Relaxed surfaces of La10MgTi7O30 (P3)

Miller indices refer to the conventional cell with roughly a = 5.6 Å, c = 22.2 Å. A slab's termination, or an adsorbate's site, needn't be the most stable one. Unless it was free, the lattice is the bulk crystal's, which may come from another functional.

A (10-15) slab (40 La, 4 Mg, 120 O and 28 Ti atoms), relaxed in r2SCAN+rVV10 with the first 69 atoms held:
192
Lattice="5.5557 0 0 2.7778 32.5779 0 0 0 28.3914" pbc="T T F"
Ti 5.556 27.748 11.842
O 4.372 29.226 11.847
La 2.778 12.776 12.095
O 5.873 12.789 12.107
O 7.089 28.778 12.256
Mg 2.778 30.405 12.374
O 4.037 31.992 12.419
O 3.966 5.95 12.508
O 2.466 15.409 12.612
La 2.778 21.883 12.555
O 5.181 22.01 12.647
Ti 5.556 6.833 12.722
La 5.556 15.574 12.781
O 6.715 31.533 12.838
O 1.554 2.052 12.895
O 1.235 5.496 12.923
Ti 2.778 0.575 13.005
O 4.331 8.574 13.053
O 5.914 18.03 13.135
O 3.114 24.577 13.134
La 5.556 24.564 13.112
O 4.398 1.545 13.358
O 1.533 8.18 13.412
Ti 2.778 9.619 13.395
La 2.778 18.355 13.448
O 4.006 11.213 13.546
O 5.205 27.264 13.639
La 2.778 27.359 13.795
La 5.556 3.61 13.949
O 1.232 10.808 13.916
Ti 5.556 12.377 14.036
O 4.315 13.84 14.044
O 7.159 20.438 14.083
O 3.133 3.976 14.311
O 3.137 29.923 14.309
O 1.552 13.442 14.408
Ti 5.556 21.386 14.389
La 5.556 30.047 14.359
O 4.013 16.515 14.518
O 4.327 19.959 14.52
La 2.778 6.406 14.633
O 6.781 23.022 14.555
Ti 2.778 15.165 14.712
La 5.556 0.069 14.829
O 5.248 6.614 14.843
O 5.159 32.558 14.787
O 6.74 16.056 14.937
O 3.994 22.591 14.948
Ti 2.778 24.195 15.087
O 7.15 25.673 15.092
La 5.556 9.223 15.339
O 3.095 9.236 15.351
O 4.312 25.225 15.501
Mg 5.556 26.852 15.618
O 6.815 28.439 15.663
O 1.188 2.397 15.753
La 5.556 18.33 15.799
O 5.244 11.856 15.856
O 2.403 18.457 15.892
Ti 2.778 3.28 15.966
La 2.778 12.021 16.026
O 3.938 27.98 16.083
O 7.11 31.077 16.14
O 4.013 1.943 16.167
Ti 2.778 29.601 16.249
O 1.553 5.021 16.297
O 3.136 14.477 16.379
La 2.778 21.011 16.356
O 5.892 21.024 16.379
O 5.277 27.107 7.374
O 2.532 20.646 7.724
O 5.828 4.831 7.827
O 2.963 11.278 7.774
La 2.657 4.731 8.039
O 7.186 29.588 8.011
O 4.378 23.247 8.073
Ti 5.613 28.669 8.13
O 2.343 6.932 8.162
Ti 2.866 22.329 8.331
La 2.932 13.44 8.401
O 5.306 13.838 8.377
La 5.674 7.249 8.561
O 6.926 23.302 8.56
O 4.214 29.748 8.607
Ti 8.199 31.23 8.709
O 6.85 32.39 8.667
O 3.071 16.086 8.831
La 5.555 25.241 8.768
Mg 2.741 1.309 9.128
La 5.438 16.37 9.073
O 4.025 32.415 9.148
O 3.961 2.971 9.159
O 1.336 9.317 9.34
Ti 2.798 10.398 9.313
O 5.184 18.681 9.411
O 2.459 25.805 9.422
O 1.271 2.665 9.537
La 2.819 19.283 9.489
Ti 5.493 4.079 9.568
O 4.073 9.036 9.558
O 4.253 5.619 9.73
O 5.861 27.971 9.844
O 1.596 12.113 9.912
O 3.238 21.621 10.03
La 2.784 28.131 9.996
O 1.557 5.203 10.123
O 4.267 11.77 10.125
Ti 5.578 13.157 10.098
La 5.6 22.092 10.141
O 6.699 14.777 10.404
O 7.911 30.682 10.416
O 3.942 14.285 10.638
La 5.473 31.044 10.556
La 2.807 7.275 10.671
Ti 2.733 15.937 10.749
O 1.564 17.395 10.799
O 4.442 24.184 10.781
La 5.564 1.145 11.044
O 3.123 0.896 11.063
O 5.873 7.526 11.071
Ti 2.785 25.031 11.065
La 5.577 9.998 11.25
O 4.337 16.888 11.178
O 6.742 20.117 11.212
O 7.143 23.558 11.341
Ti 5.545 18.753 11.386
O 5.146 3.514 11.515
La 2.762 3.717 11.518
O 3.88 26.686 11.502
O 2.511 10.111 11.619
O 3.926 19.558 11.723
O 6.777 26.199 11.805
Ti 5.579 6.061 16.572
O 4.328 4.652 16.719
La 5.57 14.769 16.683
O 4.374 30.569 16.679
O 1.272 7.656 16.802
O 2.411 23.7 16.915
La 5.543 23.678 16.964
La 2.706 0.04 17.211
O 4.1 7.279 17.211
Ti 2.806 8.831 17.279
O 1.581 10.303 17.349
O 4.371 16.912 17.306
O 4.38 9.873 17.6
Ti 2.742 17.78 17.573
La 2.859 26.428 17.569
O 5.966 26.524 17.563
O 0.27 0.287 17.764
O 1.529 16.409 17.754
O 3.994 19.467 17.836
La 5.496 2.694 17.933
O 1.229 12.902 17.899
Ti 5.537 11.549 17.982
La 5.591 29.017 17.962
O 7.966 28.987 18.041
O 2.41 3.19 18.087
O 3.96 12.466 18.221
O 6.802 19.069 18.172
O 4.301 22.036 18.448
La 2.858 5.649 18.513
Ti 5.601 20.692 18.457
O 6.006 5.839 18.618
O 7.162 21.68 18.837
Mg 2.794 23.412 18.842
O 4.24 24.836 18.797
O 6.487 31.205 18.952
La 5.635 8.344 19.127
O 2.5 8.372 19.122
La 2.87 14.616 19.063
O 5.085 15.137 19.171
O 6.939 24.761 19.302
Ti 5.656 26.034 19.316
La 5.483 17.335 19.401
O 4.151 27.481 19.37
Ti 7.868 32.314 19.369
O 3.955 1.349 19.506
O 5.8 10.745 19.657
O 3.048 17.645 19.692
Ti 2.623 2.659 19.843
O 4.33 4.091 19.847
La 2.683 11.197 19.83
O 1.184 1.72 19.945
La 2.895 19.947 19.901
O 5.231 19.921 20.148
O 6.592 27.524 20.084
Ti 5.683 5.199 20.335
La 2.736 28.948 20.332
O 3.292 31.199 20.352
O 1.787 4.426 20.52
O 2.573 13.07 20.651
O 5.193 6.818 20.879

A (2-1-11) slab (40 La, 4 Mg, 120 O and 28 Ti atoms), relaxed in r2SCAN+rVV10 with the first 84 atoms held:
192
Lattice="9.6227 0 0 4.8114 22.1429 0 0 0 28.8164" pbc="T T F"
La 9.623 3.194 12.054
Ti 3.208 4.394 12.206
O 7.478 14.401 12.237
O 11.756 14.404 12.217
O 3.734 16.569 12.187
O 9.094 16.569 12.184
O 4.806 3.177 12.391
La 6.415 5.564 12.354
Mg 9.623 6.561 12.48
O 4.773 9.819 12.492
La 3.208 7.776 12.634
O 6.921 20.834 12.679
O 12.353 20.827 12.729
Ti 6.415 8.862 12.771
O 5.348 18.651 12.773
O 10.698 18.653 12.759
La 9.623 9.859 12.897
O 7.962 7.611 12.975
La 3.208 11.584 13.115
O 4.823 14.286 13.146
O 0.462 0.951 13.332
O 2.117 3.067 13.264
O 7.511 3.066 13.273
Ti 6.415 12.841 13.274
O 5.922 0.944 13.386
La 9.623 13.956 13.415
O 8.046 12.049 13.532
Ti 12.83 15.197 13.572
La 6.415 16.357 13.719
O 8.011 18.536 13.68
O 5.331 7.51 13.769
O 3.689 5.194 13.853
O 9.107 5.186 13.913
O 10.764 7.498 13.868
Ti 9.623 17.512 13.865
O 11.229 16.335 14.036
La 12.83 18.732 14.019
O 3.239 0.844 14.18
Ti 6.415 19.873 14.163
La 9.623 21.081 14.316
O 2.768 9.574 14.428
O 5.292 11.939 14.405
O 10.718 11.944 14.358
La 8.019 0.644 14.532
O 6.893 9.566 14.493
O 4.782 20.589 14.615
Ti 1.604 1.656 14.66
O 6.45 5.082 14.74
La 4.811 2.845 14.81
O 4.283 16.221 14.94
O 8.545 16.22 14.943
Ti 8.019 4.046 14.962
O 6.944 14.056 14.973
O 12.289 14.053 14.993
O 9.618 2.829 15.147
La 1.604 5.216 15.11
Mg 4.811 6.213 15.236
O 9.585 9.471 15.248
La 8.019 7.427 15.389
O 11.733 20.485 15.435
Ti 11.227 8.513 15.527
O 5.887 18.304 15.515
O 10.159 18.302 15.529
O 7.542 20.479 15.485
O 3.15 7.262 15.73
La 4.811 9.511 15.653
La 8.019 11.235 15.871
O 9.634 13.938 15.902
O 2.7 2.717 16.029
O 6.928 2.718 16.02
Ti 11.227 12.492 16.03
O 1.11 0.596 16.142
O 5.273 0.602 16.088
La 4.811 13.607 16.171
O 3.235 11.701 16.288
Ti 8.019 14.849 16.328
O 12.822 18.188 16.436
O 10.142 7.162 16.525
La 11.227 16.009 16.475
O 8.5 4.845 16.609
O 5.953 7.149 16.623
Ti 4.811 17.164 16.621
O 4.295 4.838 16.669
La 8.019 18.384 16.775
O 2.617 2.281 8.112
O 9.498 0.951 8.304
O 6.985 3.258 8.433
O 8.677 6.094 8.608
O 3.499 5.696 8.682
La 7.323 1.039 8.86
La 4.432 3.583 8.886
Ti 1.111 2.022 9.024
O 7.018 10.405 9.049
O 10.676 12.366 9.092
O 3.024 9.792 9.205
Ti 7.882 4.672 9.345
O 9.729 3.572 9.503
La 1.384 5.713 9.64
O 6.937 14.323 9.659
O 12.346 14.923 9.736
Mg 4.831 6.614 9.761
La 8.199 8.334 9.781
O 6.177 5.234 9.86
O 9.699 10.089 9.935
La 8.302 12.027 10.04
Ti 11.422 10.72 10.054
O 12.116 21.177 10.052
La 5.096 10.356 10.19
O 10.17 18.848 10.237
O 9.617 14.78 10.326
O 5.884 19.399 10.333
O 5.377 1.604 10.425
Ti 11.213 13.536 10.351
O 1.302 1.054 10.635
O 2.839 3.41 10.612
O 3.151 12.273 10.685
La 4.735 14.353 10.726
O 10.12 7.527 10.841
O 5.861 8 10.769
Ti 7.887 15.354 10.765
O 12.862 18.754 10.945
La 11.239 16.78 10.976
O 6.408 16.687 11.063
Ti 4.924 18.079 11.12
O 7.98 1.543 11.157
O 8.382 5.07 11.183
Ti 11.204 20.143 11.212
La 8.118 19.093 11.31
O 4.081 5.908 11.421
La 4.671 21.387 11.379
O 5.887 12.335 11.568
O 10.119 12.368 11.623
O 7.556 9.905 11.719
La 3.29 1.068 11.766
O 11.707 9.958 11.801
O 9.573 20.994 11.784
Ti 6.362 1.991 11.966
O 1.542 5.304 12.042
O 6.49 16.025 16.772
Ti 11.297 19.479 16.844
La 4.741 20.639 17.01
O 8.094 0.477 17.058
O 5.938 11.539 17.126
O 2.088 9.224 17.278
O 7.535 9.223 17.253
O 10.147 11.607 17.261
La 3.314 0.249 17.421
La 9.549 2.446 17.502
O 11.779 13.809 17.517
Ti 6.43 1.354 17.623
Ti 3.105 3.451 17.636
O 3.857 15.809 17.562
O 9.166 16.24 17.613
O 9.665 19.894 17.619
O 1.662 4.751 17.698
La 6.343 4.668 17.847
O 7.558 13.837 17.846
O 4.786 2.64 17.883
Mg 9.678 6.019 18.07
La 3.109 7.063 18.121
O 4.721 9.029 18.08
Ti 6.297 7.859 18.243
O 5.33 18.014 18.194
O 6.706 20.427 18.207
La 9.564 9.075 18.378
O 12.284 19.852 18.358
O 2.132 2.093 18.474
O 7.954 6.957 18.524
O 7.458 2.623 18.586
La 3.507 11.058 18.589
O 4.93 13.549 18.625
O 5.534 0.239 18.778
Ti 6.487 12.095 18.801
La 9.802 13.347 18.967
O 5.297 6.533 19.075
Ti 3.257 14.454 19.122
O 10.743 7.344 19.206
O 8.194 11.618 19.245
La 6.415 15.716 19.154
O 11.265 15.761 19.175
O 7.856 17.812 19.254
Ti 9.614 16.658 19.464
La 13.076 17.81 19.737
O 5.405 11.2 19.834
Ti 6.791 19.34 19.757
O 12.069 13.021 19.912
La 10.196 20.405 19.914
O 10.626 18.118 20.142
O 8.671 15.319 20.188
O 4.276 15.673 20.184
O 5.263 19.01 20.642
O 8.05 20.297 20.59

A (10-11) slab (30 La, 3 Mg, 90 O and 21 Ti atoms), relaxed in r2SCAN+rVV10 with the first 56 atoms held:
144
Lattice="5.5557 0 0 2.7778 22.4886 0 0 0 29.5755" pbc="T T F"
O 7.109 13.227 12.124
O 1.259 6.41 12.192
La 5.556 1.772 12.345
O 3.114 1.796 12.356
O 2.466 17.525 12.52
O 4.311 13.113 12.645
La 5.556 17.758 12.563
O 3.938 6.277 12.8
Ti 2.778 11.614 12.859
Mg 5.556 5.088 13.071
O 6.744 10.769 13.194
O 1.594 3.821 13.322
O 4.013 19.528 13.439
La 5.556 21.75 13.437
O 7.959 21.907 13.439
La 2.778 15.076 13.617
O 5.873 15.094 13.619
O 2.381 8.238 13.8
La 5.556 8.335 13.782
O 4.013 10.638 13.794
O 4.312 3.691 13.915
O 6.74 19.396 14.045
Ti 2.778 2.611 14.171
O 1.225 1.346 14.413
Ti 2.778 18.538 14.375
O 4.315 17.07 14.595
La 5.556 12.369 14.666
O 2.47 12.659 14.717
O 5.915 5.81 14.93
La 2.778 5.94 14.9
O 3.994 1.221 14.983
O 7.107 16.955 15.121
Ti 2.778 22.403 15.222
Ti 5.556 15.871 15.433
O 4.381 21.452 15.519
La 2.778 9.69 15.721
O 4.006 14.637 15.704
O 4.332 7.809 15.759
O 5.911 10.198 15.804
O 2.428 3.252 15.917
La 5.556 3.42 15.99
O 3.136 18.938 16.134
O 6.788 14.52 16.24
La 5.556 19.385 16.203
O 7.105 21.313 16.152
O 1.62 7.663 16.43
Ti 2.778 13.248 16.5
Ti 5.556 6.667 16.701
O 4.331 12.197 16.824
O 4.037 5.38 16.892
La 2.778 0.743 17.045
O 0.336 0.767 17.056
O 5.244 16.495 17.22
O 1.533 12.083 17.345
La 2.778 16.729 17.263
O 1.16 5.247 17.5
O 6.278 14.313 7.734
O 5.248 18.259 7.991
O 1.808 7.694 8.113
O 3.818 12.33 8.093
La 2.964 18.629 8.106
O 5.093 2.385 8.335
Ti 5.509 12.808 8.331
Mg 2.808 6.094 8.486
La 5.549 0.286 8.631
O 7.004 20.42 8.636
O 4.487 5.145 8.673
O 2.361 0.402 8.791
La 2.674 9.559 8.837
O 6.743 11.663 8.992
O 3.161 16.079 8.996
La 5.575 16.151 8.976
O 4.892 9.318 9.194
O 4.004 20.34 9.22
Ti 5.561 3.844 9.314
O 1.513 4.901 9.263
Ti 5.679 19.573 9.505
La 2.697 13.433 9.858
O 7.106 18.047 9.921
La 5.676 7.157 9.95
O 5.154 13.602 10.039
O 3.245 6.816 10.308
O 1.463 2.369 10.409
Ti 2.63 0.904 10.467
O 4.252 18.048 10.508
O 4.474 0.254 10.663
Ti 2.821 16.838 10.74
O 1.628 8.885 10.958
La 5.51 10.632 10.994
O 6.798 15.602 11.023
O 5.046 3.97 11.146
O 3.123 11.337 11.07
La 2.731 4.493 11.285
O 5.999 19.992 11.342
La 2.804 20.396 11.423
O 4.307 22.276 11.464
O 4.064 15.562 11.596
O 4.452 8.694 11.826
Ti 2.822 7.697 11.924
Ti 5.561 14.256 11.851
Ti 5.48 10.561 17.551
Mg 2.779 4.078 17.722
O 3.867 9.739 17.824
O 4.325 2.79 18.081
La 2.739 20.731 18.129
La 5.579 14.014 18.188
O 6.885 18.523 18.22
O 5.142 20.788 18.253
O 3.201 14.257 18.412
La 2.78 7.447 18.471
O 1.503 2.723 18.616
O 5.139 7.135 18.612
O 6.615 9.556 18.617
Ti 5.543 1.585 18.818
O 3.966 18.056 18.961
O 4.105 0.249 19.062
O 5.101 11.741 19.247
O 6.876 15.862 19.187
Ti 5.758 17.457 19.179
O 1.236 0.211 19.629
O 3.219 4.781 19.622
La 5.614 4.926 19.56
La 2.64 11.049 19.553
Ti 5.473 21.297 20.093
Ti 2.641 14.599 20.208
O 3.32 9.082 20.38
O 7.165 20.483 20.382
O 6.588 13.568 20.505
La 2.795 2.272 20.599
O 1.571 6.674 20.562
O 5.232 2.157 20.668
La 5.476 8.506 20.695
O 6.1 17.879 20.849
La 2.882 18.312 20.923
Ti 5.341 12.309 20.952
O 3.621 13.056 20.999
O 3.378 15.945 21.011
O 4.189 20.39 21.019
Ti 2.87 5.574 21.254
O 4.498 6.307 21.45
La 8.186 22.306 21.467
O 3.101 0.11 21.57
O 6.022 10.8 21.571
O 2.291 4.05 22

A (0001) slab (10 La, 1 Mg, 30 O and 7 Ti atoms), relaxed in r2SCAN+rVV10 with the first 28 atoms held:
48
Lattice="5.5557 0 0 -2.7778 4.8114 0 0 0 35.8888" pbc="T T F"
O -0.35 1.639 12.249
O 1.534 3.689 12.249
O -1.184 4.295 12.249
La 2.778 1.604 12.428
Mg 0 0 13.433
O 3.938 0.52 14.536
O 1.259 1.141 14.536
O 3.137 3.15 14.536
La 0 3.208 14.657
Ti 2.778 1.604 15.752
O -1.158 2.081 16.667
O 1.554 2.768 16.667
O -0.396 4.773 16.667
La 0 0 16.757
La 0 3.208 18.495
O 4.013 0.481 19.009
O 1.188 1.096 19.009
O 3.133 3.235 19.009
Ti 2.778 1.604 19.763
La 0 0 20.886
O 2.47 0.012 21.181
O 4.311 2.133 21.181
O 1.553 2.667 21.181
Ti 0 3.208 22.138
O 0.317 1.606 23.325
La 2.778 1.604 23.307
O -1.546 3.734 23.325
O 1.229 4.283 23.325
La 0 3.208 7.939
O 1.632 0.416 7.953
O 4.379 1.205 7.953
O 2.323 3.19 7.953
Ti 2.778 1.604 8.763
La 0 0 9.916
O 1.19 2.107 10.065
O -1.548 2.727 10.065
O 0.358 4.788 10.065
Ti 0 3.208 11.236
Ti 0 0 24.377
O 1.546 0.495 25.511
O 4.354 1.092 25.511
O 2.433 3.225 25.511
La 0 3.208 25.732
Ti 2.778 1.604 26.854
O 3.234 0.016 27.646
O 1.175 2.002 27.646
O 3.924 2.793 27.646
La 0 0 27.672

A (11-22) slab (40 La, 4 Mg, 120 O and 28 Ti atoms), relaxed in r2SCAN+rVV10 with the first 81 atoms held:
192
Lattice="9.6227 0 0 0 22.6596 0 0 0 27.712" pbc="T T F"
O 4.295 7.016 11.635
La 0 11.678 11.677
O 2.7 4.808 11.813
O 6.928 4.806 11.804
Ti 6.415 10.703 11.924
O 3.199 20.723 11.934
Ti 1.604 22.144 11.896
O 9.594 0.316 12.055
O 2.667 16.347 12.098
O 6.944 16.342 12.079
La 3.208 9.642 12.192
La 8.019 21.029 12.177
O 1.096 14.152 12.277
O 5.292 14.164 12.322
O 1.639 7.221 12.443
Mg 0 8.455 12.492
Ti 4.811 19.837 12.479
O 5.273 2.861 12.639
O 7.962 9.613 12.57
O 1.11 2.874 12.692
La 6.415 7.481 12.739
La 1.604 18.709 12.764
O 2.73 0.531 12.905
O 6.921 0.519 12.856
Ti 3.208 6.337 13.028
O 0.012 16.572 12.987
Ti 8.019 17.575 13.051
O 6.417 18.803 13.068
O 2.768 11.971 13.206
La 0 5.164 13.324
O 5.331 9.809 13.346
O 6.893 11.987 13.27
O 1.141 9.833 13.442
La 4.811 16.362 13.358
O 8.05 3.07 13.468
Ti 6.415 4.002 13.618
O 4.806 5.272 13.644
Ti 1.604 15.272 13.633
O 1.076 21.177 13.726
O 5.348 21.18 13.74
La 3.208 3.013 13.868
La 8.019 14.044 13.944
O 9.585 12.174 14.008
O 3.734 19.028 13.955
O 9.094 19.027 13.951
O 3.235 14.629 14.162
La 0 1.347 14.29
O 3.689 7.683 14.27
O 9.107 7.698 14.328
La 4.811 12.359 14.37
O 2.117 5.487 14.497
O 7.511 5.49 14.506
Ti 6.415 0.165 14.589
Ti 1.604 11.384 14.617
O 8.011 21.404 14.627
O 4.782 0.997 14.748
O 2.133 17.023 14.772
O 7.478 17.028 14.791
La 8.019 10.323 14.885
La 3.208 21.71 14.871
O 0.481 14.845 15.015
O 5.907 14.833 14.97
O 6.45 7.902 15.136
Mg 4.811 9.136 15.185
Ti 0 20.518 15.172
O 0.462 3.542 15.332
O 3.15 10.294 15.263
O 5.922 3.555 15.385
La 1.604 8.162 15.432
O 2.11 1.2 15.549
La 6.415 19.39 15.457
O 7.542 1.212 15.598
Ti 8.019 7.018 15.721
O 4.823 17.253 15.68
Ti 3.208 18.256 15.744
O 1.606 19.485 15.761
O 7.579 12.652 15.899
La 4.811 5.845 16.017
O 0.52 10.49 16.039
O 2.081 12.668 15.963
La 0 17.043 16.051
O 6.843 10.473 7.995
O 2.895 11.003 7.989
O 0.072 10.558 8.45
La 8.158 12.383 8.452
O 1.056 20.401 8.584
O 5.379 19.495 8.698
La 4.931 10.937 9.036
La 0.203 0.021 9.078
O 9.137 6.712 9.096
O 8.046 19.652 9.111
O 4.935 22.053 9.116
O 3.616 6.047 9.187
Ti 1.775 10.305 9.164
Ti 6.356 20.976 9.294
La 8.11 8.995 9.402
O 7.464 15.695 9.537
La 3.282 20.238 9.532
O 5.817 13.299 9.56
O 3.16 8.929 9.696
O 0.099 13.25 9.699
O 2.27 15.355 9.681
O 6.487 6.479 9.77
Mg 4.769 7.602 9.794
Ti 0.113 19.344 9.77
O 0.318 2.142 9.928
O 7.754 22.26 9.852
O 5.985 2.422 10.029
La 1.719 6.839 10.053
La 6.521 17.783 10.067
O 1.683 18.17 10.117
O 2.229 22.479 10.202
Ti 8.113 5.872 10.343
O 3.081 2.648 10.443
O 4.819 16.005 10.35
Ti 3.125 16.711 10.382
La 4.791 4.545 10.517
O 7.614 11.237 10.515
La 9.574 15.364 10.535
O 0.591 9.143 10.624
O 5.934 9.11 10.634
O 2.156 11.412 10.603
Ti 6.402 14.54 10.746
O 0.034 4.634 10.841
Ti 1.447 3.272 10.943
La 4.564 0.936 10.982
O 0.526 20.547 11.133
O 5.962 20.581 11.079
La 7.836 2.317 11.248
La 3.282 13.432 11.194
O 4.271 18.46 11.219
O 8.633 18.399 11.31
O 4.776 11.455 11.391
O 7.941 13.918 11.567
O 8.503 7.002 11.705
O 5.937 10.527 16.05
Ti 1.526 4.716 16.22
O 3.206 3.843 16.283
O 0.058 6.095 16.325
Ti 6.494 15.952 16.375
La 3.379 14.683 16.511
O 0.545 21.767 16.514
O 8.585 19.533 16.598
O 4.275 19.695 16.584
O 5.801 21.883 16.576
O 4.733 12.842 16.805
O 8.095 15.331 16.832
La 4.996 2.068 16.933
O 2.707 6.263 17.114
O 8.483 8.373 17.075
O 4.176 8.524 17.146
La 9.615 13.047 17.094
La 8.247 3.403 17.157
O 6.896 6.131 17.173
Ti 1.796 0.933 17.311
Ti 6.332 11.812 17.281
O 2.629 17.667 17.507
O 3.104 22.015 17.496
La 3.097 10.959 17.568
O 6.936 17.753 17.554
O 0.105 1.462 17.663
O 5.212 15.674 17.733
La 7.969 22.482 17.66
Mg 0.034 10.021 17.891
O 1.366 15.257 17.882
Ti 4.701 20.933 17.883
O 0.94 4.327 17.983
O 7.906 11.02 17.971
O 1.6 8.663 18.119
La 1.56 20.135 18.115
O 6.904 1.71 18.173
La 6.337 8.841 18.226
O 2.899 1.949 18.31
O 5.198 4.308 18.3
Ti 8.082 19.148 18.314
Ti 3.083 7.481 18.436
O 1.119 11.636 18.472
O 6.407 20.121 18.479
O 5.305 10.931 18.605
O 0.101 17.937 18.579
La 9.549 6.564 18.7
La 4.795 17.715 18.738
Ti 1.602 16.756 18.82
Ti 6.469 5.7 18.922
La 3.006 4.304 18.994
O 9.053 20.544 19.019
O 7.946 4.661 19.116
O 4.775 6.853 19.068
O 3.743 19.963 19.122
O 7.411 7.204 19.587
O 2.104 6.413 19.668
O 2.917 16.815 19.959
